Relaxed structures: F-43m SiGe(110) on Pnma Rb2ZnCl4(001)

3 cells of SiGe(110) on 1 of Rb2ZnCl4(001), with [1-1-2] along [010]; the film is strained by +4.9% and −3.8% in the plane and −0.3% along its normal. The learned potential PET-MAD placed the film on the substrate, for up to three pairs of terminations. DFT then relaxed up to 6 Å on each side of the interface, with the rest of the substrate held and the rest of the film rigid, and the same atoms of each slab alone.

The interface (Cl24Ge36H6Rb12Si36Zn6), relaxed in r2SCAN+rVV10:
120
Lattice="7.1018 0 0 0 9.216 0 0 0 56" pbc="T T F"
Rb 5.348 4.99 6.908
Cl 3.606 7.662 7.096
Cl 7.058 7.68 7.074
Cl 5.316 1.891 7.727
Cl 1.755 4.457 7.809
Zn 1.772 6.722 7.975
Rb 1.779 1.099 8.089
Zn 5.323 2.568 9.883
Cl 1.761 7.486 10.139
Rb 5.333 8.078 10.065
Cl 5.314 4.805 10.16
Cl 0.016 1.645 10.897
Cl 3.531 1.634 10.896
Rb 1.778 4.444 11.194
Rb 1.776 9.06 13.061
Cl 0.038 6.257 13.323
Cl 3.513 6.257 13.323
Cl 1.776 2.929 14.145
Cl 5.326 0.176 14.184
Rb 5.326 3.449 14.248
Zn 5.326 7.151 14.313
Zn 1.776 2.065 16.247
Rb 1.776 5.767 16.311
Cl 5.326 6.287 16.415
Cl 1.776 9.04 16.375
Cl 3.589 2.959 17.237
Cl 7.064 2.959 17.237
Rb 5.326 0.156 17.499
Rb 5.335 4.917 19.483
Cl 0.017 7.752 19.561
Rb 1.788 1.358 19.732
Cl 3.653 7.822 19.823
Cl 1.796 4.675 20.048
Zn 1.788 6.86 20.684
Cl 5.993 2.026 20.991
Cl 2.871 1.456 22.672
Zn 4.703 2.7 22.762
Cl 4.607 4.922 22.752
Cl 1.498 7.287 22.846
Rb 5.311 8.195 22.773
Rb 1.135 4.141 23.308
Cl 5.889 1.851 24.605
Ge 1.775 2.091 26.166
Ge 6.459 5.155 26.206
Ge 4.079 8.17 26.189
Si 6.574 2.8 26.644
Si 4.301 5.943 26.915
Si 1.944 9.082 26.873
Ge 5.217 1.803 28.341
Si 2.879 2.453 28.336
Si 0.487 5.605 28.31
Si 5.24 8.645 28.306
Ge 2.796 4.836 28.359
Ge 0.47 7.968 28.365
Ge 1.684 1.811 30.31
Si 6.439 2.524 30.299
Ge 6.429 4.891 30.289
Si 4.074 5.594 30.302
Ge 4.062 7.959 30.287
Si 1.712 8.673 30.319
Ge 5.234 1.8 32.255
Si 2.895 2.514 32.256
Ge 2.867 4.872 32.255
Si 0.528 5.586 32.256
Ge 0.5 7.944 32.255
Si 5.263 8.658 32.256
Ge 1.683 1.8 34.205
Si 6.446 2.514 34.206
Ge 6.418 4.872 34.205
Si 4.079 5.586 34.206
Ge 4.051 7.944 34.205
Si 1.712 8.658 34.206
Ge 5.234 1.8 36.155
Si 2.895 2.514 36.155
Ge 2.867 4.872 36.155
Si 0.528 5.586 36.155
Ge 0.5 7.944 36.155
Si 5.263 8.658 36.155
Ge 1.683 1.8 38.104
Si 6.446 2.514 38.105
Ge 6.418 4.872 38.104
Si 4.079 5.586 38.105
Ge 4.051 7.944 38.104
Si 1.712 8.658 38.105
Ge 5.234 1.8 40.054
Si 2.895 2.514 40.054
Ge 2.867 4.872 40.054
Si 0.528 5.586 40.054
Ge 0.5 7.944 40.054
Si 5.263 8.658 40.054
Ge 1.683 1.8 42.003
Si 6.446 2.514 42.004
Ge 6.418 4.872 42.003
Si 4.079 5.586 42.004
Ge 4.051 7.944 42.003
Si 1.712 8.658 42.004
Ge 5.237 1.8 43.952
Si 2.894 2.514 43.952
Ge 2.87 4.872 43.952
Si 0.527 5.586 43.952
Ge 0.502 7.944 43.952
Si 5.261 8.658 43.952
Ge 1.684 1.799 45.898
Si 6.454 2.513 45.901
Ge 6.419 4.871 45.898
Si 4.086 5.585 45.901
Ge 4.051 7.943 45.898
Si 1.719 8.657 45.901
Ge 5.206 1.794 47.8
Si 2.921 2.511 47.813
Ge 2.838 4.866 47.8
Si 0.554 5.583 47.813
Ge 0.471 7.938 47.8
Si 5.289 8.655 47.813
H 2.271 1.948 49.034
H 7.005 5.02 49.034
H 4.638 8.092 49.034
H 5.872 2.367 49.063
H 3.504 5.439 49.063
H 1.137 8.511 49.063

The strained slab of F-43m SiGe(110) alone (Ge36H6Si36), relaxed in r2SCAN+rVV10:
78
Lattice="7.1018 0 0 0 9.216 0 0 0 36" pbc="T T F"
Ge 1.705 2.143 6.55
Ge 6.439 5.214 6.55
Ge 4.072 8.286 6.55
Si 6.65 2.994 7.32
Si 4.282 6.066 7.321
Si 1.915 9.138 7.321
Si 2.854 2.496 8.719
Si 0.487 5.569 8.719
Si 5.222 8.64 8.719
Ge 5.185 1.811 8.768
Ge 2.817 4.883 8.768
Ge 0.45 7.955 8.768
Ge 1.677 1.834 10.71
Si 6.426 2.542 10.728
Ge 6.412 4.906 10.71
Si 4.059 5.613 10.728
Ge 4.044 7.978 10.71
Si 1.691 8.686 10.728
Ge 5.214 1.822 12.677
Si 2.874 2.537 12.678
Ge 2.846 4.894 12.677
Si 0.507 5.609 12.678
Ge 0.479 7.966 12.677
Si 5.242 8.681 12.678
Ge 1.663 1.822 14.627
Si 6.425 2.537 14.627
Ge 6.397 4.894 14.627
Si 4.058 5.609 14.627
Ge 4.03 7.966 14.627
Si 1.691 8.681 14.627
Ge 5.214 1.822 16.577
Si 2.874 2.537 16.577
Ge 2.846 4.894 16.577
Si 0.507 5.609 16.577
Ge 0.479 7.966 16.577
Si 5.242 8.681 16.577
Ge 1.663 1.822 18.526
Si 6.425 2.537 18.527
Ge 6.397 4.894 18.526
Si 4.058 5.609 18.527
Ge 4.03 7.966 18.526
Si 1.691 8.681 18.527
Ge 5.214 1.822 20.476
Si 2.874 2.537 20.476
Ge 2.846 4.894 20.476
Si 0.507 5.609 20.476
Ge 0.479 7.966 20.476
Si 5.242 8.681 20.476
Ge 1.663 1.822 22.426
Si 6.425 2.537 22.426
Ge 6.397 4.894 22.426
Si 4.058 5.609 22.426
Ge 4.03 7.966 22.426
Si 1.691 8.681 22.426
Ge 5.216 1.822 24.374
Si 2.873 2.537 24.374
Ge 2.849 4.894 24.374
Si 0.506 5.608 24.374
Ge 0.482 7.966 24.374
Si 5.241 8.681 24.374
Ge 1.663 1.821 26.32
Si 6.433 2.536 26.323
Ge 6.398 4.893 26.32
Si 4.065 5.608 26.323
Ge 4.03 7.965 26.32
Si 1.698 8.68 26.323
Ge 5.185 1.816 28.223
Si 2.901 2.534 28.235
Ge 2.818 4.888 28.223
Si 0.533 5.605 28.235
Ge 0.45 7.96 28.223
Si 5.268 8.677 28.235
H 2.25 1.971 29.456
H 5.851 2.389 29.485
H 6.984 5.043 29.456
H 3.483 5.461 29.485
H 4.617 8.115 29.456
H 1.116 8.533 29.485
